Relaxed surfaces of MoLa2O6 (P-3c1)

Miller indices refer to the conventional cell with roughly a = 5.5 Å, c = 8.7 Å. A slab's termination, or an adsorbate's site, needn't be the most stable one. Unless it was free, the lattice is the bulk crystal's, which may come from another functional.

A (10-12) slab (16 La, 8 Mo and 48 O atoms), relaxed in r2SCAN with the first 28 atoms held:
72
Lattice="5.4736 0 0 0 12.8246 0 0 0 28.0176" pbc="T T F"
O 0.175 0.684 12.09
O 2.562 7.096 12.09
La 2.737 0.783 12.235
La 0 7.196 12.235
Mo 2.737 5.22 12.413
Mo 0 11.632 12.413
La 0 3.244 12.59
La 2.737 9.657 12.59
O 2.912 3.343 12.735
O 5.298 9.756 12.735
O 4.214 5.43 13.609
O 3.997 11.842 13.609
O 1.435 5.205 13.813
O 1.302 11.618 13.813
O 1.302 1.73 14.205
O 1.435 8.142 14.205
O 3.997 1.506 14.409
O 4.214 7.918 14.409
O 5.298 3.592 15.283
O 2.912 10.004 15.283
La 2.737 3.691 15.427
La 0 10.104 15.427
Mo 0 1.716 15.605
Mo 2.737 8.128 15.605
La 0 6.152 15.783
La 2.737 12.565 15.783
O 2.562 6.252 15.927
O 0.175 12.664 15.927
O 3.976 1.844 7.87
O 4.235 8.256 7.87
O 1.14 2.369 7.982
O 1.597 8.781 7.982
O 2.885 4.251 8.794
O 5.325 10.663 8.794
Mo 2.684 2.428 8.918
Mo 0.053 8.84 8.918
O 2.319 0.221 9.2
La 0.063 4.381 9.228
O 0.418 6.633 9.2
La 2.673 10.793 9.228
La 5.463 0.61 9.455
La 2.747 7.023 9.455
O 3.881 2.139 10.469
O 1.225 2.471 10.462
O 4.33 8.551 10.469
O 1.512 8.883 10.462
O 4.028 5.217 11.006
O 4.183 11.629 11.006
O 1.21 4.997 11.277
O 1.526 11.409 11.277
O 1.526 1.938 16.74
O 1.21 8.351 16.74
O 4.183 1.719 17.012
O 4.028 8.131 17.012
O 4.33 4.797 17.548
O 3.881 11.209 17.548
O 1.512 4.465 17.556
O 1.225 10.877 17.556
La 2.747 6.325 18.562
La 5.463 12.738 18.562
O 2.319 0.302 18.817
La 2.673 2.554 18.789
O 0.418 6.715 18.817
La 0.063 8.967 18.789
Mo 0.053 4.508 19.099
Mo 2.684 10.92 19.099
O 5.325 2.685 19.223
O 2.885 9.097 19.223
O 1.597 4.567 20.036
O 1.14 10.979 20.036
O 4.235 5.092 20.148
O 3.976 11.504 20.148

A (0001) slab (8 La, 4 Mo and 24 O atoms), relaxed in r2SCAN:
36
Lattice="5.4736 0 0 -2.7368 4.7403 0 0 0 30.9929" pbc="T T F"
O 3.951 0.448 7.936
O 1.149 1.095 7.936
O 3.11 3.198 7.936
La 0 3.16 8.106
Mo 0 0 8.876
O -0.346 1.603 10.008
O 1.522 3.639 10.008
O -1.175 4.239 10.008
La 2.737 1.58 10.236
La 0 3.16 12.122
O 3.946 0.54 12.294
O 1.231 1.053 12.294
O 3.033 3.148 12.294
Mo 0 0 13.313
O -0.259 1.594 14.34
O 1.486 3.719 14.34
O -1.227 4.167 14.34
La 2.737 1.58 14.534
La 0 3.16 16.459
O 1.51 0.573 16.653
O 4.222 1.021 16.653
O 2.478 3.146 16.653
Mo 0 0 17.679
O 0.296 1.592 18.699
O -1.506 3.687 18.699
O 1.21 4.201 18.699
La 2.737 1.58 18.87
La 0 3.16 20.757
O 1.561 0.502 20.985
O 4.258 1.101 20.985
O 2.391 3.137 20.985
Mo 0 0 22.117
La 2.737 1.58 22.886
O 0.374 1.543 23.057
O -1.588 3.645 23.057
O 1.214 4.293 23.057

A (10-13) slab (20 La, 10 Mo and 60 O atoms), relaxed in r2SCAN with the first 36 atoms held:
90
Lattice="5.4736 0 0 2.7368 16.6379 0 0 0 29.4559" pbc="T T F"
O 1.302 7.008 12.741
La 2.737 15.096 12.678
O 5.298 15.166 12.839
Mo 2.737 0.431 12.883
O 2.912 2.335 12.926
O 3.997 6.748 12.899
O 4.214 10.753 12.866
O 6.909 10.493 13.024
La 5.474 2.404 13.087
La 2.737 4.752 13.908
O 6.909 13.301 13.972
O 1.26 0.408 14.097
O 5.649 4.821 14.069
Mo 5.474 6.725 14.113
O 4.214 13.041 14.129
O 5.298 8.628 14.157
O 4.038 0.149 14.254
La 2.737 8.698 14.317
La 5.474 11.045 15.138
O 4.038 2.956 15.202
O 1.477 6.701 15.327
O 2.562 11.114 15.299
Mo 2.737 13.018 15.343
O 1.26 2.697 15.359
O 2.912 14.921 15.387
O 4.172 6.442 15.484
La 5.474 14.991 15.548
La 5.474 0.7 16.369
O 4.172 9.249 16.432
O 2.912 0.77 16.53
Mo 2.737 2.673 16.573
O 2.562 4.576 16.617
O 6.95 8.99 16.59
O 6.734 12.994 16.557
O 4.038 12.735 16.715
La 5.474 4.646 16.778
O 6.799 15.121 7.615
O 3.923 15.038 8.076
Mo 5.574 15.061 8.843
O 1.285 4.308 8.978
O 5.719 13.182 9.137
O 2.763 0.289 9.23
O 3.896 4.782 9.228
La 2.776 13.222 9.173
La 0.06 0.206 9.607
O 5.15 2.54 10.122
Mo 5.465 4.621 10.127
O 3.967 11.255 10.275
O 6.986 14.961 10.315
La 2.782 2.713 10.353
O 5.638 6.468 10.368
O 6.769 10.525 10.423
O 4.054 14.587 10.622
La 2.784 6.36 10.832
O 3.073 8.825 11.394
O 1.448 0.761 11.522
Mo 2.712 10.809 11.549
O 1.248 4.204 11.613
O 2.369 12.678 11.632
O 3.978 4.428 11.694
La 5.467 8.958 11.656
La 5.416 12.92 11.708
O 4.271 0.478 11.751
O 4.271 2.626 17.705
La 2.68 6.822 17.748
O 5.106 7.064 17.824
La 2.731 10.785 17.8
O 6.715 15.314 17.762
O 3.985 15.538 17.843
O 1.448 2.344 17.934
Mo 5.449 8.934 17.907
O 5.81 10.918 18.062
La 5.521 13.383 18.624
O 1.317 5.155 18.834
O 4.033 9.218 19.033
La 2.782 0.392 19.103
O 4.249 4.782 19.141
O 2.901 13.274 19.088
O 6.704 8.487 19.181
O 5.15 0.564 19.334
Mo 2.729 15.121 19.329
La 5.534 2.899 19.849
O 2.763 2.816 20.226
O 6.632 14.96 20.228
La 5.513 6.52 20.283
O 2.982 6.56 20.319
O 4.022 15.434 20.478
Mo 2.837 4.682 20.613
O 1.186 4.704 21.38
O 4.062 4.621 21.84

A (01-11) slab (12 La, 6 Mo and 36 O atoms), relaxed in r2SCAN:
54
Lattice="5.4736 0 0 -2.7368 9.8519 0 0 0 26.7142" pbc="T T F"
O -1.956 9.27 7.061
O 0.609 4.378 7.332
O 4.216 1.602 7.481
La 2.441 3.373 7.963
Mo 5.079 0.159 8.063
O 0.979 8.779 8.057
O 3.091 5.899 8.195
La 0.104 6.279 8.247
O 1.172 1.456 8.782
O 1.669 4.648 9.916
O -1.513 7.649 9.942
O 4.951 0.087 10.012
La -0.23 9.638 10.038
O -0.963 4.937 10.13
Mo 2.882 6.044 10.075
O 1.345 7.152 10.439
O 3.056 2.399 10.471
La -0.035 2.581 10.544
O 1.418 1.001 12.011
O 3.141 6.125 11.992
La 0.051 5.771 12.235
La 2.619 8.601 12.267
O 4.252 1.142 12.371
Mo 2.744 2.276 12.378
O 1.458 3.655 12.38
O -0.187 8.457 12.42
O 4.154 3.628 12.786
O 1.417 7 13.928
O 2.55 2.171 14.295
O -1.279 6.973 14.334
Mo 0.007 8.352 14.336
O 1.515 9.486 14.343
La -0.118 2.026 14.448
La 2.788 4.857 14.48
O 0.404 4.503 14.722
O -1.318 9.627 14.703
La 2.702 8.047 16.171
O 0.319 8.229 16.243
O 4.082 3.476 16.275
Mo 0.145 4.584 16.639
O 1.774 5.691 16.584
O 4.951 0.689 16.703
La 2.507 0.99 16.676
O 1.223 2.979 16.772
O -1.068 5.98 16.798
O -1.565 9.172 17.933
La 2.841 4.349 18.467
O 0.354 4.729 18.519
Mo 5.079 0.617 18.651
O 3.716 1.849 18.657
La -0.296 7.255 18.751
O 1.48 9.026 19.233
O 3.345 6.25 19.382
O 0.781 1.358 19.653
